Relaxed structures from a DFT study of the etch step *Ti + *OH + HCl(g) → *Ti-Cl + H2O(g) (HCl turning OH into H2O; once the site has reacted with 1 HCl) on bare rutile TiO2(110)

They can include metastable forms and reference structures, such as a clean host or a free molecule. Learned potentials proposed many of the starting structures, and made any amorphous part.

A slab (ClH13O78Ti36), relaxed in r2SCAN+rVV10 with the first 54 atoms held:
128
Lattice="10.9719 0 0 3.3121 10.4601 0 0 0 25" pbc="T T F"
H 0.693 0.504 6
H 3.074 2.247 6
H 5.455 3.991 6
H 7.835 5.734 6
H 10.216 7.477 6
H 12.597 9.221 6
H 6.201 1.511 6.433
O 2.484 1.582 6.391
O 4.865 3.325 6.391
H 8.581 3.255 6.433
H 10.962 4.998 6.433
O 7.245 5.068 6.391
H 2.371 6.741 6.433
O 9.626 6.812 6.391
H 4.751 8.485 6.433
O 12.007 8.555 6.391
H 7.132 10.228 6.433
O 3.415 10.299 6.391
O 6.676 0.872 7.001
O 9.057 2.615 7.001
O 11.438 4.358 7.001
O 2.846 6.102 7.001
O 5.227 7.845 7.001
O 7.608 9.588 7.001
Ti 0 0 8.27
Ti 5.486 0 8.27
O 9.032 0.152 8.27
O 4.321 1.591 8.27
Ti 2.381 1.743 8.27
Ti 7.867 1.743 8.27
O 11.413 1.895 8.27
O 6.701 3.335 8.27
Ti 4.761 3.487 8.27
Ti 10.247 3.487 8.27
O 2.821 3.639 8.27
O 9.082 5.078 8.27
Ti 1.656 5.23 8.27
Ti 7.142 5.23 8.27
O 5.202 5.382 8.27
O 11.463 6.821 8.27
Ti 4.037 6.973 8.27
Ti 9.523 6.973 8.27
O 7.583 7.125 8.27
O 2.871 8.565 8.27
Ti 6.417 8.717 8.27
Ti 11.903 8.717 8.27
O 9.963 8.869 8.27
O 5.252 10.308 8.27
O 6.676 0.872 9.538
O 9.057 2.615 9.538
O 11.438 4.358 9.538
O 2.846 6.102 9.538
O 5.227 7.845 9.538
O 7.608 9.588 9.538
O 2.403 1.728 10.294
O 4.798 3.487 10.301
O 7.162 5.22 10.319
O 9.527 6.95 10.302
O 11.926 8.702 10.294
O 3.336 10.444 10.305
Ti 3.626 2.63 11.415
Ti 10.699 7.808 11.417
O 8.64 0.687 11.53
Ti 1.224 0.86 11.466
O 11.032 2.438 11.53
O 2.428 4.183 11.534
O 9.573 9.416 11.534
Ti 13.112 9.563 11.465
Ti 6.69 0.858 11.608
O 4.75 1.03 11.552
O 7.123 2.759 11.569
Ti 6.035 4.379 11.571
Ti 11.453 4.351 11.607
O 9.514 4.509 11.569
O 4.801 5.932 11.562
Ti 8.301 6.047 11.568
O 11.878 6.25 11.551
O 7.191 7.681 11.562
O 3.288 8.001 11.561
O 5.674 9.749 11.562
Ti 9.086 2.587 11.69
Ti 2.869 6.084 11.676
Ti 5.246 7.828 11.679
Ti 7.625 9.573 11.676
O 2.397 1.737 12.836
O 4.753 3.474 12.829
O 9.551 6.988 12.83
O 11.918 8.709 12.835
O 3.323 10.459 12.84
O 7.158 5.222 12.858
O 6.712 0.84 13.517
O 9.108 2.556 13.521
O 11.467 4.324 13.517
O 2.848 6.085 13.533
O 5.234 7.847 13.531
O 7.634 9.59 13.533
Ti 0.009 0.003 14.634
Ti 2.412 1.729 14.622
Ti 4.784 3.481 14.618
Ti 9.534 6.959 14.619
Ti 11.922 8.694 14.622
O 4.306 1.61 14.942
Ti 7.799 1.655 14.888
O 6.684 3.319 14.863
Ti 10.364 3.533 14.888
O 9.114 5.098 14.863
O 5.227 5.322 14.916
O 11.461 6.85 14.945
O 7.645 7.092 14.917
O 9.076 0.113 14.961
O 11.448 1.85 14.96
O 2.864 3.584 14.96
Ti 1.715 5.241 15.004
Ti 7.166 5.211 15.027
Ti 4.062 6.975 15.002
O 2.861 8.599 14.959
Ti 6.42 8.702 15.002
O 10.014 8.82 14.961
O 5.233 10.337 14.959
Ti 8.784 10.414 15.004
O 6.691 0.875 16.049
O 11.442 4.353 16.049
O 9.047 2.641 16.109
O 2.874 6.096 16.08
O 5.254 7.82 16.074
O 7.616 9.569 16.08
H 8.656 3.174 16.82
Cl 7.256 5.086 17.294

A slab (Cl2H14O78Ti36), relaxed in r2SCAN+rVV10 with the first 54 atoms held:
130
Lattice="10.9719 0 0 3.3121 10.4601 0 0 0 25" pbc="T T F"
H 0.693 0.504 6
H 3.074 2.247 6
H 5.455 3.991 6
H 7.835 5.734 6
H 10.216 7.477 6
H 12.597 9.221 6
H 6.201 1.511 6.433
O 2.484 1.582 6.391
O 4.865 3.325 6.391
H 8.581 3.255 6.433
H 10.962 4.998 6.433
O 7.245 5.068 6.391
H 2.371 6.741 6.433
O 9.626 6.812 6.391
H 4.751 8.485 6.433
O 12.007 8.555 6.391
H 7.132 10.228 6.433
O 3.415 10.299 6.391
O 6.676 0.872 7.001
O 9.057 2.615 7.001
O 11.438 4.358 7.001
O 2.846 6.102 7.001
O 5.227 7.845 7.001
O 7.608 9.588 7.001
Ti 0 0 8.27
Ti 5.486 0 8.27
O 9.032 0.152 8.27
O 4.321 1.591 8.27
Ti 2.381 1.743 8.27
Ti 7.867 1.743 8.27
O 11.413 1.895 8.27
O 6.701 3.335 8.27
Ti 4.761 3.487 8.27
Ti 10.247 3.487 8.27
O 2.821 3.639 8.27
O 9.082 5.078 8.27
Ti 1.656 5.23 8.27
Ti 7.142 5.23 8.27
O 5.202 5.382 8.27
O 11.463 6.821 8.27
Ti 4.037 6.973 8.27
Ti 9.523 6.973 8.27
O 7.583 7.125 8.27
O 2.871 8.565 8.27
Ti 6.417 8.717 8.27
Ti 11.903 8.717 8.27
O 9.963 8.869 8.27
O 5.252 10.308 8.27
O 6.676 0.872 9.538
O 9.057 2.615 9.538
O 11.438 4.358 9.538
O 2.846 6.102 9.538
O 5.227 7.845 9.538
O 7.608 9.588 9.538
O 2.382 1.722 10.293
O 4.8 3.486 10.293
O 7.163 5.219 10.317
O 9.527 6.947 10.293
O 11.939 8.721 10.292
O 3.331 10.451 10.318
Ti 3.588 2.61 11.375
Ti 10.731 7.838 11.375
Ti 6.68 0.858 11.521
O 4.75 1.026 11.533
O 2.422 4.187 11.521
Ti 11.457 4.359 11.522
O 11.883 6.25 11.533
O 9.572 9.423 11.521
O 8.627 0.702 11.552
Ti 1.17 0.824 11.562
O 11.021 2.455 11.552
O 7.122 2.757 11.564
Ti 6.012 4.39 11.564
O 9.516 4.51 11.564
O 4.801 5.929 11.559
Ti 8.299 6.068 11.564
O 7.193 7.681 11.559
O 3.292 7.992 11.57
Ti 13.163 9.605 11.563
O 5.682 9.742 11.57
Ti 9.074 2.602 11.686
Ti 2.863 6.092 11.69
Ti 5.242 7.835 11.68
Ti 7.621 9.578 11.691
O 2.42 1.748 12.822
O 4.751 3.471 12.823
O 9.554 6.988 12.824
O 11.901 8.69 12.822
O 7.157 5.225 12.857
O 3.328 10.452 12.859
O 6.649 0.826 13.492
O 11.501 4.379 13.492
O 2.856 6.083 13.543
O 5.245 7.831 13.535
O 7.634 9.581 13.543
O 9.076 2.601 13.551
Ti 2.395 1.742 14.604
Ti 4.779 3.471 14.605
Ti 9.545 6.961 14.605
Ti 11.913 8.711 14.604
Ti 7.724 1.612 14.728
Ti 10.427 3.592 14.729
O 9.032 0.134 14.847
O 11.442 1.899 14.845
O 6.709 3.309 14.845
O 9.116 5.072 14.844
O 4.303 1.612 14.945
O 2.874 3.597 14.949
O 5.237 5.316 14.933
O 11.46 6.854 14.944
O 7.647 7.081 14.932
O 2.842 8.586 14.926
O 10 8.816 14.949
O 5.253 10.351 14.924
Ti 7.171 5.205 14.99
Ti 1.727 5.262 15.031
Ti 4.071 6.971 15.003
Ti 6.421 8.692 15.003
Ti 8.758 10.411 15.031
Ti 3.326 10.453 14.976
O 6.705 0.872 16.015
O 11.44 4.34 16.015
O 2.887 6.11 16.102
O 5.242 7.836 16.077
O 7.6 9.561 16.102
O 9.08 2.596 16.285
H 9.562 1.937 16.842
H 8.606 3.243 16.861
Cl 10.816 0.224 17.275
Cl 7.329 4.982 17.282

A slab (Cl2H12O77Ti36), relaxed in r2SCAN+rVV10 with the first 54 atoms held:
127
Lattice="10.9719 0 0 3.3121 10.4601 0 0 0 25" pbc="T T F"
H 0.693 0.504 6
H 3.074 2.247 6
H 5.455 3.991 6
H 7.835 5.734 6
H 10.216 7.477 6
H 12.597 9.221 6
H 6.201 1.511 6.433
O 2.484 1.582 6.391
O 4.865 3.325 6.391
H 8.581 3.255 6.433
H 10.962 4.998 6.433
O 7.245 5.068 6.391
H 2.371 6.741 6.433
O 9.626 6.812 6.391
H 4.751 8.485 6.433
O 12.007 8.555 6.391
H 7.132 10.228 6.433
O 3.415 10.298 6.391
O 6.676 0.872 7.001
O 9.057 2.615 7.001
O 11.438 4.358 7.001
O 2.846 6.102 7.001
O 5.227 7.845 7.001
O 7.608 9.588 7.001
Ti 0 0 8.27
Ti 5.486 0 8.27
O 9.032 0.152 8.27
O 4.321 1.591 8.27
Ti 2.381 1.743 8.27
Ti 7.867 1.743 8.27
O 11.413 1.895 8.27
O 6.701 3.335 8.27
Ti 4.761 3.487 8.27
Ti 10.247 3.487 8.27
O 2.822 3.639 8.27
O 9.082 5.078 8.27
Ti 1.656 5.23 8.27
Ti 7.142 5.23 8.27
O 5.202 5.382 8.27
O 11.463 6.821 8.27
Ti 4.037 6.973 8.27
Ti 9.523 6.973 8.27
O 7.583 7.125 8.27
O 2.871 8.565 8.27
Ti 6.417 8.717 8.27
Ti 11.903 8.717 8.27
O 9.964 8.869 8.27
O 5.252 10.308 8.27
O 6.676 0.872 9.538
O 9.057 2.615 9.538
O 11.438 4.358 9.538
O 2.846 6.102 9.538
O 5.227 7.845 9.538
O 7.608 9.588 9.538
O 2.397 1.737 10.293
O 4.796 3.488 10.298
O 7.161 5.221 10.314
O 9.526 6.953 10.298
O 11.919 8.711 10.293
O 3.329 10.453 10.304
Ti 3.627 2.637 11.415
Ti 10.694 7.807 11.414
Ti 1.222 0.865 11.466
O 4.752 1.032 11.541
O 2.425 4.186 11.54
O 11.876 6.249 11.54
O 3.286 8.006 11.549
O 9.572 9.421 11.54
Ti 13.109 9.566 11.466
O 5.67 9.752 11.549
O 8.64 0.698 11.555
Ti 6.688 0.865 11.579
O 11.022 2.442 11.555
O 7.128 2.758 11.572
Ti 6.028 4.4 11.578
Ti 11.445 4.351 11.58
O 9.514 4.506 11.572
O 4.798 5.934 11.56
Ti 8.284 6.053 11.579
O 7.188 7.686 11.561
Ti 9.071 2.6 11.733
Ti 2.861 6.089 11.673
Ti 5.24 7.838 11.672
Ti 7.623 9.579 11.674
O 2.404 1.733 12.827
O 4.764 3.466 12.827
O 7.158 5.223 12.843
O 9.555 6.975 12.828
O 11.919 8.702 12.827
O 3.325 10.457 12.836
O 6.688 0.856 13.519
O 11.46 4.35 13.518
O 2.845 6.106 13.525
O 5.224 7.86 13.523
O 7.613 9.599 13.526
O 9.078 2.598 13.584
Ti 10.961 0.027 14.63
Ti 2.408 1.735 14.615
Ti 4.784 3.49 14.62
Ti 9.525 6.962 14.62
Ti 11.915 8.697 14.615
O 9.052 0.119 14.917
O 4.3 1.615 14.946
Ti 7.737 1.645 14.87
O 11.45 1.874 14.917
O 6.688 3.334 14.923
O 2.872 3.598 14.94
Ti 10.39 3.588 14.871
O 9.098 5.1 14.923
O 5.216 5.33 14.893
O 11.458 6.857 14.946
O 7.639 7.106 14.893
O 9.998 8.817 14.941
Ti 1.73 5.263 15.004
Ti 4.058 6.994 14.994
O 2.853 8.616 14.959
Ti 6.403 8.711 14.993
O 5.22 10.349 14.959
Ti 8.755 10.407 15.004
Ti 7.146 5.237 15.134
O 6.662 0.842 16.047
O 11.481 4.371 16.046
O 2.884 6.114 16.082
O 5.247 7.829 16.069
O 7.596 9.564 16.083
Cl 9.108 2.558 16.683
Cl 7.095 5.307 17.341

A slab (Cl2H12O77Ti36), relaxed in r2SCAN+rVV10 with the first 54 atoms held:
127
Lattice="10.9719 0 0 3.3121 10.4601 0 0 0 25" pbc="T T F"
H 0.69 0.5 6
H 3.07 2.25 6
H 5.45 3.99 6
H 7.84 5.73 6
H 10.22 7.48 6
H 12.6 9.22 6
H 6.2 1.51 6.43
O 2.48 1.58 6.39
O 4.86 3.33 6.39
H 8.58 3.25 6.43
H 10.96 5 6.43
O 7.25 5.07 6.39
H 2.37 6.74 6.43
O 9.63 6.81 6.39
H 4.75 8.48 6.43
O 12.01 8.56 6.39
H 7.13 10.23 6.43
O 3.42 10.3 6.39
O 6.68 0.87 7
O 9.06 2.62 7
O 11.44 4.36 7
O 2.85 6.1 7
O 5.23 7.85 7
O 7.61 9.59 7
Ti 0 0 8.27
Ti 5.49 0 8.27
O 9.03 0.15 8.27
O 4.32 1.59 8.27
Ti 2.38 1.74 8.27
Ti 7.87 1.74 8.27
O 11.41 1.9 8.27
O 6.7 3.33 8.27
Ti 4.76 3.49 8.27
Ti 10.25 3.49 8.27
O 2.82 3.64 8.27
O 9.08 5.08 8.27
Ti 1.66 5.23 8.27
Ti 7.14 5.23 8.27
O 5.2 5.38 8.27
O 11.46 6.82 8.27
Ti 4.04 6.97 8.27
Ti 9.52 6.97 8.27
O 7.58 7.13 8.27
O 2.87 8.56 8.27
Ti 6.42 8.72 8.27
Ti 11.9 8.72 8.27
O 9.96 8.87 8.27
O 5.25 10.31 8.27
O 6.68 0.87 9.54
O 9.06 2.62 9.54
O 11.44 4.36 9.54
O 2.85 6.1 9.54
O 5.23 7.85 9.54
O 7.61 9.59 9.54
O 2.409 1.702 10.312
O 4.8 3.439 10.299
O 7.175 5.208 10.3
O 9.54 6.962 10.328
O 11.906 8.712 10.311
O 3.33 10.441 10.304
Ti 9.032 2.64 11.433
Ti 5.976 4.393 11.417
Ti 13.088 9.555 11.447
O 8.629 0.712 11.532
Ti 1.17 0.882 11.512
O 11.016 2.436 11.483
Ti 3.557 2.623 11.48
O 2.47 4.182 11.485
O 4.816 5.915 11.524
O 11.905 6.275 11.539
Ti 6.686 0.813 11.597
O 4.759 1.019 11.589
O 7.15 2.76 11.588
O 9.495 4.485 11.568
Ti 8.394 6.166 11.596
O 7.187 7.67 11.561
Ti 10.716 7.754 11.583
O 3.292 8.002 11.566
O 9.58 9.435 11.563
O 5.675 9.742 11.602
Ti 11.456 4.337 11.712
Ti 2.873 6.089 11.67
Ti 5.239 7.854 11.681
Ti 7.613 9.592 11.717
O 7.142 5.183 12.842
O 10.944 0.043 12.866
O 2.338 1.77 12.859
O 4.773 3.446 12.854
O 9.53 6.95 12.874
O 11.915 8.744 12.855
O 11.659 4.41 13.452
O 2.881 6.066 13.517
O 5.238 7.752 13.518
O 6.678 0.814 13.592
O 7.657 9.546 13.559
Cl 9.402 2.586 13.832
Ti 4.753 3.404 14.642
Ti 7.087 5.186 14.628
Ti 10.917 0.064 14.691
Ti 2.333 1.688 14.692
Ti 11.943 8.628 14.656
O 5.245 10.214 14.792
O 11.461 6.826 14.868
O 7.554 7.008 14.918
Ti 7.609 1.503 14.963
O 4.264 1.55 15.02
O 6.68 3.272 14.986
O 2.859 3.555 14.985
Ti 1.626 5.132 14.955
O 5.223 5.255 14.978
Ti 3.966 6.908 15.005
O 2.853 8.588 14.956
Ti 6.292 8.628 14.993
O 10.014 8.834 15.032
O 9.01 0.062 15.123
O 8.984 4.998 15.069
Ti 9.473 7.059 15.119
Ti 8.637 10.339 15.092
O 0.623 1.661 15.328
O 2.816 6.048 16.053
O 5.182 7.764 16.088
O 7.541 9.444 16.135
O 6.573 0.785 16.178
O 11.483 4.435 16.285
Ti 9.809 4.754 16.671
O 9.663 6.554 16.876
Cl 8.646 3.098 17.68

A slab (Cl2H12O77Ti36), relaxed in r2SCAN+rVV10 with the first 54 atoms held:
127
Lattice="10.9719 0 0 3.3121 10.4601 0 0 0 25" pbc="T T F"
H 0.693 0.504 6
H 3.074 2.247 6
H 5.455 3.991 6
H 7.835 5.734 6
H 10.216 7.477 6
H 12.597 9.221 6
H 6.201 1.511 6.433
O 2.484 1.582 6.391
O 4.865 3.325 6.391
H 8.581 3.255 6.433
H 10.962 4.998 6.433
O 7.245 5.068 6.391
H 2.371 6.741 6.433
O 9.626 6.812 6.391
H 4.751 8.485 6.433
O 12.007 8.555 6.391
H 7.132 10.228 6.433
O 3.415 10.299 6.391
O 6.676 0.872 7.001
O 9.057 2.615 7.001
O 11.438 4.358 7.001
O 2.846 6.102 7.001
O 5.227 7.845 7.001
O 7.608 9.588 7.001
Ti 0 0 8.27
Ti 5.486 0 8.27
O 9.032 0.152 8.27
O 4.321 1.591 8.27
Ti 2.381 1.743 8.27
Ti 7.867 1.743 8.27
O 11.413 1.895 8.27
O 6.701 3.335 8.27
Ti 4.761 3.487 8.27
Ti 10.247 3.487 8.27
O 2.821 3.639 8.27
O 9.082 5.078 8.27
Ti 1.656 5.23 8.27
Ti 7.142 5.23 8.27
O 5.202 5.382 8.27
O 11.463 6.821 8.27
Ti 4.037 6.973 8.27
Ti 9.523 6.973 8.27
O 7.583 7.125 8.27
O 2.871 8.565 8.27
Ti 6.417 8.717 8.27
Ti 11.903 8.717 8.27
O 9.963 8.869 8.27
O 5.252 10.308 8.27
O 6.676 0.872 9.538
O 9.057 2.615 9.538
O 11.438 4.358 9.538
O 2.846 6.102 9.538
O 5.227 7.845 9.538
O 7.608 9.588 9.538
O 2.38 1.728 10.291
O 4.802 3.48 10.29
O 7.167 5.214 10.313
O 9.533 6.945 10.291
O 11.934 8.724 10.29
O 3.327 10.456 10.314
Ti 3.591 2.605 11.372
Ti 10.733 7.836 11.37
Ti 6.681 0.851 11.481
O 4.75 1.023 11.529
O 2.421 4.189 11.516
Ti 11.465 4.36 11.481
O 11.886 6.249 11.529
O 9.57 9.425 11.516
O 8.624 0.713 11.572
Ti 1.168 0.808 11.579
O 11.011 2.461 11.572
O 7.131 2.752 11.584
Ti 6.019 4.396 11.578
O 9.519 4.5 11.584
O 4.799 5.93 11.56
Ti 8.29 6.065 11.58
O 7.193 7.683 11.56
O 3.292 7.989 11.572
Ti 13.18 9.6 11.58
O 5.685 9.742 11.572
Ti 9.077 2.601 11.702
Ti 2.864 6.09 11.703
Ti 5.247 7.829 11.68
Ti 7.622 9.58 11.703
O 2.413 1.754 12.826
O 4.757 3.467 12.826
O 7.158 5.223 12.842
O 9.557 6.981 12.826
O 11.897 8.699 12.826
O 3.327 10.455 12.842
O 6.604 0.791 13.478
O 11.548 4.411 13.478
O 5.246 7.831 13.535
O 9.076 2.601 13.625
O 2.859 6.083 13.552
O 7.633 9.579 13.552
Ti 7.674 1.578 14.647
Ti 2.397 1.73 14.611
Ti 4.778 3.482 14.611
Ti 10.475 3.629 14.646
Ti 9.535 6.965 14.611
Ti 11.924 8.707 14.611
O 9.031 0.153 14.886
O 4.295 1.606 14.95
O 11.424 1.905 14.887
O 6.725 3.303 14.88
O 9.118 5.055 14.88
O 5.238 5.312 14.929
O 11.469 6.86 14.949
O 7.652 7.079 14.928
O 2.838 8.589 14.923
O 5.252 10.357 14.923
O 2.882 3.602 14.956
Ti 4.075 6.977 15.004
Ti 6.415 8.69 15.004
O 9.993 8.809 14.955
Ti 10.97 0.017 15.111
Ti 7.182 5.189 15.111
Ti 1.743 5.273 15.056
Ti 8.743 10.398 15.056
O 6.713 0.877 15.996
O 11.434 4.334 15.996
O 2.901 6.119 16.12
O 5.244 7.835 16.081
O 7.587 9.551 16.12
Cl 10.924 0.079 17.329
Cl 7.232 5.121 17.328
